Relaxed structures from a DFT study of the 180° domain wall on (010) in polar orthorhombic (Pca21) Hf0.821Y0.089Nb0.089O2

They can include metastable forms and reference structures, such as a clean host or a free molecule. Learned potentials proposed many of the starting structures, and made any amorphous part.

The alloy with the wall at one place (Hf46Nb5O112Y5), relaxed in r2SCAN+rVV10:
168
Lattice="5.0598 5.2452 -0.0007 -5.0597 5.2452 0.004 -0.0163 0.0111 35.1738" pbc="T T T"
O 3.713 6.614 0.133
O -3.864 6.481 0.238
O 1.199 6.499 0.204
O -1.336 6.633 0.228
Hf -0.034 2.797 1.143
Hf 2.485 5.044 1.145
Hf -0.04 8.062 1.143
Hf -2.536 5.067 1.168
O 4.322 4.566 1.953
O 1.843 3.283 2.11
O -0.635 4.619 2.062
O 1.812 8.587 2.15
O -0.737 2.028 2.839
O -3.018 5.948 2.893
O 1.879 5.921 2.882
O -0.598 7.268 2.935
Y 0.017 0.133 3.819
Hf -0.014 5.425 3.815
Hf 2.536 7.683 3.85
Hf -2.507 7.695 3.866
O 1.247 4.006 4.747
O -1.255 3.893 4.793
O -3.745 3.924 4.897
O -1.294 9.051 4.972
O -1.237 6.452 5.249
O 1.257 6.574 5.237
O 1.323 1.412 5.274
O 3.767 6.549 5.329
Hf 0.016 2.813 6.138
Hf 2.505 5.071 6.149
Hf -2.524 5.052 6.167
Hf 0.05 7.978 6.182
O 1.754 3.4 7.117
O -0.745 4.51 7.235
O 1.87 8.52 7.207
O -0.665 9.794 7.33
O -3.334 5.835 7.911
O 1.943 5.913 7.937
O -0.537 7.122 7.905
O -0.56 1.905 7.974
Nb 0.041 0.184 8.852
Hf 0.09 5.405 8.858
Y -2.477 7.74 8.862
Hf 2.61 7.702 8.859
O -1.226 3.845 9.905
O -3.694 4.113 9.875
O -1.097 9.169 9.898
O 1.304 4.097 9.96
O -1.152 1.211 10.223
O -1.179 6.392 10.338
O 1.367 6.715 10.258
O -3.741 6.549 10.396
Hf 0.09 2.829 11.238
Nb -2.461 5.11 11.206
Hf 2.636 5.104 11.233
Hf 0.108 8.075 11.237
O 1.942 3.325 12.22
O -3.068 3.37 12.151
O -0.655 4.594 12.204
O -0.569 9.843 12.203
O -0.586 1.965 12.941
O -3.034 5.905 12.87
O 1.927 5.974 12.926
O -0.562 7.24 12.952
Hf 0.077 0.195 13.911
Hf 0.064 5.454 13.913
Hf -2.429 7.743 13.939
Hf 2.606 7.714 13.919
O -3.756 3.904 14.808
O -1.231 4.016 14.834
O 3.84 4.038 14.771
O 1.295 3.917 14.865
O -3.716 6.633 15.239
O -1.196 1.268 15.274
O -1.193 6.509 15.266
O 1.331 6.643 15.284
Hf 0.013 2.807 16.219
Hf -2.487 5.073 16.231
Hf 2.565 5.093 16.218
Hf 0.033 8.086 16.222
O -1.816 8.568 17.024
O -1.89 3.25 17.118
O -4.342 4.564 17.201
O 0.657 4.597 17.252
O 0.577 1.908 17.887
O -1.712 5.816 17.925
O 3.168 5.904 17.952
O 0.61 7.162 17.962
Hf -0.007 0.208 18.941
Nb 0.036 5.42 18.948
Y -2.496 7.727 18.894
Hf 2.533 7.715 18.895
O -1.245 4.044 19.811
O 1.195 3.985 19.8
O 3.835 4.094 19.934
O 1.287 9.103 19.876
O 1.27 6.473 20.201
O -1.29 1.461 20.266
O -3.83 6.492 20.333
O -1.17 6.54 20.342
Hf 0.01 2.836 21.254
Hf -2.539 5.1 21.259
Hf 2.541 5.099 21.264
Hf 0.002 8.071 21.262
O 0.79 4.525 22.148
O -4.377 4.587 22.239
O -1.827 8.56 22.227
O -1.786 3.387 22.255
O 0.792 7.238 22.887
O 0.605 2.006 23.011
O -2.024 5.99 22.981
O 3.222 5.964 22.963
Hf -0.006 0.197 23.937
Y -0.04 5.404 23.923
Hf 2.523 7.704 23.949
Hf -2.57 7.733 23.955
O 3.794 4.03 24.878
O 1.18 9.066 24.949
O 1.273 3.819 25.023
O -1.366 3.975 24.993
O -1.292 1.361 25.331
O -3.82 6.455 25.336
O 1.256 6.584 25.438
O -1.292 6.753 25.388
Hf -0.074 2.786 26.29
Hf -2.578 5.068 26.308
Hf 2.503 5.072 26.279
Nb -0.014 8.058 26.276
O -1.68 8.626 27.214
O -1.904 3.283 27.305
O 0.656 9.756 27.271
O 0.722 4.483 27.369
O 0.477 1.857 27.981
O -1.861 5.861 27.976
O 0.562 7.203 27.952
O 3.08 5.906 28.052
Y -2.648 7.742 28.949
Hf -0.117 0.172 28.98
Hf -0.108 5.394 28.995
Hf 2.444 7.704 28.983
O -1.387 3.997 29.947
O 1.122 9.06 29.948
O 1.123 3.925 30.062
O 3.671 4.147 30.096
O 1.099 1.197 30.399
O 1.192 6.455 30.373
O -1.323 6.587 30.433
O 3.651 6.647 30.4
Hf -0.115 2.802 31.339
Hf -2.654 5.088 31.316
Nb 2.397 5.097 31.325
Hf -0.146 8.052 31.345
O 2.991 3.331 32.248
O -1.954 3.324 32.306
O 0.611 4.616 32.317
O 0.561 9.807 32.321
O 3.028 5.904 32.938
O 0.522 1.961 33.068
O -1.989 5.942 33.057
O 0.536 7.22 33.053
Hf -0.092 0.172 34.033
Hf -0.112 5.451 34.034
Hf -2.658 7.698 34.02
Hf 2.405 7.737 34.013
O -1.332 9.122 34.843
O -1.328 3.891 34.945
O -3.843 3.99 34.948
O 1.202 3.997 34.936

The alloy with the wall at one place (Hf46Nb5O112Y5), relaxed in r2SCAN+rVV10:
168
Lattice="5.0598 5.2452 0 -5.0598 5.2452 0 -0.0328 0.0221 35.1738" pbc="T T T"
O 3.7 6.619 0.135
O 1.183 1.24 0.236
O 1.185 6.503 0.206
O -1.349 6.638 0.23
Hf -0.046 2.802 1.145
Hf 2.472 5.047 1.146
Hf -0.052 8.066 1.145
Hf -2.547 5.071 1.17
O 4.312 4.572 1.957
O 1.833 3.286 2.111
O -0.643 4.626 2.061
O 1.803 8.589 2.151
O -0.747 2.033 2.841
O 1.869 5.926 2.885
O -3.025 5.952 2.897
O -0.608 7.273 2.938
Y 0.006 0.14 3.819
Hf -0.026 5.432 3.817
Hf -2.517 7.7 3.866
Hf 2.526 7.686 3.852
O 1.237 4.008 4.744
O -1.265 3.901 4.784
O -3.757 3.926 4.889
O -1.303 9.062 4.963
O 1.249 6.572 5.243
O 1.313 1.409 5.277
O -1.245 6.466 5.258
O 3.76 6.558 5.337
Hf 0.011 2.823 6.133
Hf -2.53 5.052 6.166
Hf 2.5 5.071 6.152
Hf 0.049 7.989 6.179
O 1.78 3.377 7.092
O -0.71 4.54 7.202
O 1.915 8.497 7.167
O -0.64 9.806 7.314
O -3.32 5.81 7.936
O -0.504 7.154 7.935
O -0.566 1.931 7.99
O 1.954 5.892 7.971
Nb 0.003 0.23 8.848
Hf 0.066 5.407 8.863
Y -2.481 7.73 8.856
Hf 2.542 7.704 8.878
O -3.779 3.927 9.83
O 1.224 3.92 9.909
O -1.306 4.021 9.857
O 3.889 4.12 9.895
O -1.212 1.29 10.243
O -1.2 6.421 10.348
O 1.308 6.663 10.286
O -3.776 6.51 10.382
Hf -0.003 2.816 11.22
Nb -2.505 5.091 11.173
Hf 2.515 5.103 11.205
Hf 0.014 8.088 11.21
O -1.921 3.353 12.126
O -1.875 8.548 12.146
O -4.322 4.584 12.18
O 0.667 4.578 12.221
O -1.964 5.902 12.829
O 3.194 5.981 12.892
O 0.629 7.206 12.929
O 0.613 2.001 12.954
Hf -0.006 0.199 13.882
Hf -0.017 5.433 13.912
Hf -2.578 7.749 13.89
Hf 2.487 7.715 13.894
O -1.308 4.038 14.809
O 3.77 4.052 14.758
O 1.23 9.115 14.842
O 1.231 3.883 14.881
O -1.288 1.401 15.244
O -3.813 6.487 15.25
O -1.296 6.66 15.173
O 1.242 6.49 15.254
Hf -0.052 2.794 16.228
Hf -2.561 5.077 16.228
Hf 2.53 5.096 16.212
Hf -0.039 8.068 16.211
O -1.839 8.59 17.041
O -1.914 3.269 17.131
O -4.37 4.541 17.226
O 0.637 4.584 17.264
O 0.56 1.897 17.874
O -1.72 5.845 17.879
O 3.155 5.921 17.931
O 0.599 7.152 17.937
Hf -0.043 0.204 18.94
Nb 0.006 5.418 18.937
Y -2.534 7.729 18.891
Hf 2.493 7.721 18.891
O 1.158 3.979 19.806
O -1.286 4.057 19.802
O 3.796 4.101 19.936
O 1.25 9.098 19.885
O 1.234 6.468 20.189
O -1.329 1.47 20.261
O -3.867 6.489 20.326
O -1.207 6.547 20.332
Hf -0.027 2.838 21.254
Hf -2.573 5.104 21.259
Hf 2.503 5.105 21.265
Hf -0.037 8.072 21.263
O 0.754 4.529 22.149
O -4.408 4.588 22.242
O -1.86 8.566 22.224
O -1.817 3.392 22.255
O 0.765 7.239 22.882
O 0.576 2.01 23.008
O -2.05 5.997 22.977
O 3.193 5.969 22.962
Hf -0.036 0.201 23.937
Y -0.07 5.408 23.924
Hf 2.494 7.709 23.949
Hf -2.6 7.736 23.952
O 3.764 4.035 24.878
O 1.244 3.822 25.023
O -1.396 3.979 24.993
O 1.15 9.068 24.951
O -1.321 1.366 25.331
O -3.848 6.458 25.331
O 1.228 6.587 25.437
O -1.321 6.758 25.388
Hf -0.102 2.789 26.291
Hf -2.606 5.072 26.309
Hf 2.475 5.077 26.279
Nb -0.042 8.061 26.277
O -1.707 8.63 27.209
O -1.929 3.287 27.306
O 0.629 9.759 27.273
O 0.696 4.487 27.37
O 0.454 1.861 27.98
O -1.885 5.865 27.976
O 0.538 7.207 27.953
O 3.057 5.909 28.052
Y -2.67 7.746 28.946
Hf -0.139 0.177 28.981
Hf -0.131 5.399 28.997
Hf 2.421 7.708 28.985
O -1.409 4.002 29.948
O 1.1 9.065 29.95
O 1.102 3.929 30.063
O 3.65 4.152 30.097
O 1.078 1.2 30.4
O 1.172 6.458 30.373
O -1.344 6.592 30.434
O 3.63 6.652 30.401
Hf -0.135 2.806 31.341
Hf -2.674 5.092 31.318
Nb 2.377 5.102 31.326
Hf -0.166 8.056 31.347
O 2.973 3.336 32.25
O -1.972 3.328 32.307
O 0.594 4.62 32.318
O 0.542 9.811 32.323
O 3.012 5.909 32.939
O 0.506 1.965 33.069
O -2.004 5.946 33.058
O 0.52 7.224 33.054
Hf -0.106 0.176 34.035
Hf -0.126 5.456 34.036
Hf -2.673 7.702 34.018
Hf 2.39 7.741 34.016
O 3.697 3.892 34.839
O -1.358 3.907 34.946
O -3.873 4.005 34.949
O 1.172 4.012 34.936

The alloy with the wall at one place (Hf46Nb5O112Y5), relaxed in r2SCAN+rVV10:
168
Lattice="5.0598 5.2452 0 -5.0598 5.2452 0 -0.0328 0.0221 35.1738" pbc="T T T"
O -1.313 1.367 0.129
O -3.83 6.479 0.229
O 1.232 6.497 0.199
O -1.303 6.63 0.224
Hf -0.001 2.793 1.14
Hf 2.518 5.042 1.14
Hf -0.007 8.058 1.14
Hf -2.503 5.065 1.164
O 4.355 4.563 1.953
O -3.215 3.338 2.147
O 1.875 3.28 2.106
O -0.603 4.615 2.057
O -0.705 2.024 2.835
O -2.988 5.944 2.889
O 1.91 5.917 2.878
O -0.567 7.264 2.93
Y 0.048 0.128 3.815
Hf 0.017 5.42 3.811
Hf 2.567 7.679 3.846
Hf -2.477 7.691 3.858
O 1.277 4 4.744
O -1.225 3.887 4.79
O -3.715 3.918 4.894
O -1.264 9.045 4.964
O -1.208 6.445 5.244
O 1.286 6.57 5.233
O 3.797 6.543 5.326
O -3.707 6.653 5.27
Hf 0.045 2.806 6.135
Hf 2.534 5.065 6.145
Hf -2.496 5.047 6.164
Hf 0.077 7.972 6.179
O 1.78 3.395 7.115
O -0.722 4.498 7.235
O 1.891 8.517 7.208
O -0.643 9.785 7.331
O -3.307 5.829 7.907
O 1.967 5.909 7.93
O -0.517 7.112 7.898
O -0.533 1.897 7.969
Nb 0.07 0.174 8.85
Hf 0.117 5.399 8.852
Y -2.448 7.736 8.856
Hf 2.64 7.697 8.854
O -1.2 3.832 9.911
O -3.666 4.112 9.883
O -1.063 9.157 9.901
O 1.329 4.096 9.955
O -1.127 1.195 10.216
O 1.39 6.718 10.242
O -1.149 6.377 10.339
O -3.717 6.546 10.381
Hf 0.116 2.816 11.233
Nb -2.439 5.107 11.208
Hf 2.656 5.099 11.231
Hf 0.136 8.061 11.242
O 1.958 3.316 12.209
O -3.068 3.377 12.172
O -0.654 4.567 12.233
O -0.591 9.808 12.245
O -0.573 1.934 12.915
O -3.02 5.907 12.854
O 1.93 6 12.888
O -0.551 7.221 12.944
Hf 0.105 0.171 13.921
Hf 0.109 5.447 13.911
Hf 2.668 7.712 13.917
Hf -2.386 7.751 13.918
O -3.663 4.035 14.842
O 1.391 4.061 14.779
O -1.128 3.864 14.905
O -1.128 9.118 14.867
O -3.676 6.648 15.193
O -1.143 1.229 15.252
O -1.138 6.496 15.303
O 1.396 6.653 15.261
Hf 0.144 2.8 16.234
Hf -2.413 5.091 16.243
Hf 2.642 5.075 16.244
Hf 0.157 8.061 16.251
O 1.962 3.298 17.019
O -3.037 3.286 17.152
O -0.51 4.607 17.285
O -0.596 9.757 17.251
O -0.588 1.946 17.916
O -3.164 5.875 17.892
O 1.966 5.877 17.98
O -0.354 7.117 17.976
Hf 2.605 7.691 18.921
Y -2.377 7.76 18.89
Hf 0.1 0.235 18.959
Nb 0.087 5.422 18.973
O -1.204 4.037 19.809
O 1.264 4.009 19.769
O -3.713 3.887 19.861
O 3.915 4.103 19.947
O -1.205 1.349 20.291
O -1.09 6.435 20.319
O 1.337 6.625 20.26
O -3.731 6.624 20.359
Hf 0.061 2.846 21.251
Hf -2.501 5.097 21.257
Hf 2.597 5.105 21.257
Hf 0.067 8.089 21.262
O 0.804 4.552 22.112
O -1.777 3.369 22.233
O -4.354 4.612 22.218
O -1.809 8.547 22.199
O 0.794 7.274 22.928
O 0.62 2.026 23.025
O -1.994 5.983 22.982
O 3.231 5.951 22.983
Hf 0.029 0.206 23.94
Y 0.005 5.41 23.919
Hf -2.527 7.732 23.946
Hf 2.557 7.707 23.951
O 3.837 4.026 24.87
O 1.222 9.08 24.947
O 1.317 3.826 25.013
O -1.324 3.974 24.983
O -1.251 1.359 25.334
O -3.78 6.463 25.33
O 1.298 6.593 25.444
O -1.252 6.75 25.386
Hf -0.032 2.79 26.284
Hf -2.535 5.072 26.3
Hf 2.544 5.073 26.275
Nb 0.027 8.063 26.272
O -1.643 8.628 27.203
O -1.865 3.285 27.297
O 0.694 9.759 27.267
O 0.759 4.487 27.362
O 0.513 1.86 27.976
O -1.824 5.862 27.973
O 3.116 5.907 28.049
O 0.597 7.207 27.951
Y -2.61 7.743 28.941
Hf -0.079 0.174 28.976
Hf -0.071 5.397 28.991
Hf 2.482 7.707 28.978
O -1.35 3.998 29.942
O 1.159 9.062 29.944
O 1.16 3.926 30.056
O 3.709 4.148 30.09
O -3.924 6.443 30.394
O 1.23 6.456 30.368
O -1.286 6.587 30.429
O 3.688 6.648 30.395
Hf -0.079 2.803 31.334
Hf -2.618 5.088 31.311
Nb 2.433 5.097 31.319
Hf -0.109 8.053 31.34
O 3.026 3.331 32.242
O -1.918 3.323 32.3
O 0.647 4.616 32.312
O 0.597 9.807 32.316
O 3.064 5.904 32.933
O 0.57 7.218 33.048
O 0.556 1.96 33.063
O -1.954 5.942 33.052
Hf -0.058 0.17 34.028
Hf -0.077 5.449 34.029
Hf -2.624 7.696 34.011
Hf 2.439 7.736 34.009
O -1.315 9.131 34.833
O -1.311 3.9 34.94
O -3.827 3.998 34.943
O 1.218 4.005 34.931

The alloy with the wall at one place (Hf46Nb5O112Y5), relaxed in r2SCAN+rVV10:
168
Lattice="5.0598 5.2452 0 -5.0598 5.2452 0 -0.0328 0.0221 35.1738" pbc="T T T"
O -1.308 1.366 0.13
O -3.826 6.479 0.23
O 1.237 6.497 0.201
O -1.299 6.63 0.225
Hf 0.002 2.793 1.141
Hf 2.521 5.042 1.141
Hf -0.004 8.059 1.14
Hf -2.5 5.065 1.164
O 4.358 4.563 1.953
O -3.213 3.337 2.146
O 1.877 3.28 2.106
O -0.601 4.615 2.058
O -0.706 2.025 2.835
O -2.989 5.942 2.89
O 1.91 5.915 2.88
O -0.568 7.264 2.931
Y 0.044 0.129 3.816
Hf 0.013 5.42 3.812
Hf 2.563 7.678 3.846
Hf -2.481 7.689 3.858
O 1.271 3.999 4.743
O -1.23 3.887 4.789
O -3.721 3.917 4.893
O -1.27 9.045 4.964
O -1.214 6.444 5.243
O 1.28 6.569 5.233
O 1.347 1.407 5.27
O 3.79 6.542 5.326
Hf 0.037 2.805 6.135
Hf 2.526 5.063 6.145
Hf -2.504 5.046 6.164
Hf 0.07 7.97 6.178
O 1.771 3.394 7.113
O -0.732 4.497 7.234
O 1.881 8.516 7.207
O -0.653 9.783 7.331
O -3.32 5.827 7.907
O 1.954 5.907 7.929
O -0.529 7.112 7.897
O -0.546 1.896 7.969
Nb 0.056 0.173 8.85
Hf 0.101 5.399 8.852
Y -2.463 7.734 8.856
Hf 2.626 7.694 8.854
O -1.218 3.831 9.909
O -3.684 4.11 9.883
O -1.081 9.156 9.901
O 1.311 4.094 9.954
O -1.144 1.192 10.215
O 1.373 6.716 10.241
O -1.167 6.375 10.339
O -3.734 6.545 10.379
Hf 0.095 2.813 11.232
Nb -2.458 5.105 11.208
Hf 2.636 5.098 11.23
Hf 0.116 8.057 11.242
O 1.933 3.316 12.209
O -3.091 3.375 12.173
O -0.677 4.564 12.233
O -0.617 9.801 12.248
O -0.599 1.929 12.91
O -3.045 5.904 12.851
O 1.905 5.995 12.888
O -0.572 7.217 12.944
Hf 0.08 0.169 13.921
Hf 0.086 5.44 13.913
Hf 2.643 7.708 13.916
Hf -2.41 7.751 13.916
O -3.689 4.035 14.844
O 1.37 4.059 14.788
O -1.153 3.854 14.904
O -1.156 9.114 14.878
O -1.172 1.218 15.247
O -3.702 6.656 15.185
O -1.165 6.49 15.298
O 1.371 6.651 15.266
Hf 0.107 2.786 16.241
Hf -2.441 5.09 16.241
Hf 2.612 5.074 16.254
Hf 0.13 8.056 16.254
O 1.893 3.321 17.058
O -3.073 3.288 17.165
O -0.555 4.602 17.288
O -0.647 9.737 17.273
O -0.636 1.915 17.904
O -3.229 5.895 17.856
O 1.923 5.871 17.997
O -0.386 7.107 17.96
Hf 2.593 7.702 18.929
Y -2.418 7.753 18.897
Hf 0.087 0.203 18.971
Nb 0.072 5.417 18.963
O -1.161 3.893 19.768
O -3.678 4.013 19.853
O 1.288 4.14 19.923
O -1.135 9.189 19.971
O -1.108 6.4 20.245
O -1.199 1.323 20.309
O 1.337 6.652 20.3
O -3.732 6.603 20.361
Hf 0.086 2.837 21.276
Hf -2.458 5.082 21.274
Hf 2.652 5.122 21.294
Hf 0.102 8.091 21.287
O -0.676 4.536 22.131
O -3.138 3.326 22.246
O -0.533 9.898 22.233
O 1.914 3.376 22.26
O -0.676 7.279 22.92
O -3.088 5.925 23.039
O 2.102 5.994 23.015
O -0.521 2.028 23.053
Y 0.102 5.419 23.934
Hf 0.076 0.221 23.97
Hf -2.452 7.7 23.979
Hf 2.631 7.729 23.987
O 1.266 9.117 24.932
O -1.176 9.25 24.883
O 1.371 3.833 25.011
O -1.265 3.983 24.982
O -1.201 1.251 25.364
O -3.73 6.594 25.384
O -1.186 6.633 25.448
O 1.362 6.713 25.445
Hf 0.003 2.802 26.292
Hf -2.489 5.094 26.299
Hf 2.576 5.057 26.282
Nb 0.065 8.089 26.277
O -1.648 8.61 27.193
O -1.872 3.28 27.276
O -4.369 4.534 27.25
O 0.751 4.51 27.342
O 0.497 1.889 28.013
O -1.843 5.841 28.016
O 0.596 7.217 27.963
O 3.116 5.896 28.067
Hf -0.064 0.184 28.987
Hf -0.059 5.404 28.998
Y -2.593 7.742 28.954
Hf 2.5 7.707 28.975
O -1.331 3.99 29.943
O 1.178 9.071 29.939
O 1.176 3.937 30.053
O 3.728 4.145 30.092
O -1.356 1.398 30.403
O -3.907 6.45 30.408
O 1.246 6.467 30.374
O -1.268 6.584 30.44
Hf -0.064 2.806 31.336
Hf -2.602 5.086 31.312
Nb 2.449 5.099 31.319
Hf -0.09 8.056 31.34
O 3.034 3.332 32.241
O -1.909 3.322 32.301
O 0.656 4.618 32.311
O 0.608 9.808 32.317
O 3.07 5.904 32.937
O 0.561 1.962 33.067
O -1.948 5.941 33.055
O 0.576 7.22 33.052
Hf -0.051 0.171 34.029
Hf -0.071 5.45 34.03
Hf -2.618 7.697 34.011
Hf 2.445 7.736 34.011
O -1.309 9.131 34.833
O -1.306 3.9 34.941
O -3.821 3.999 34.944
O 1.223 4.006 34.932
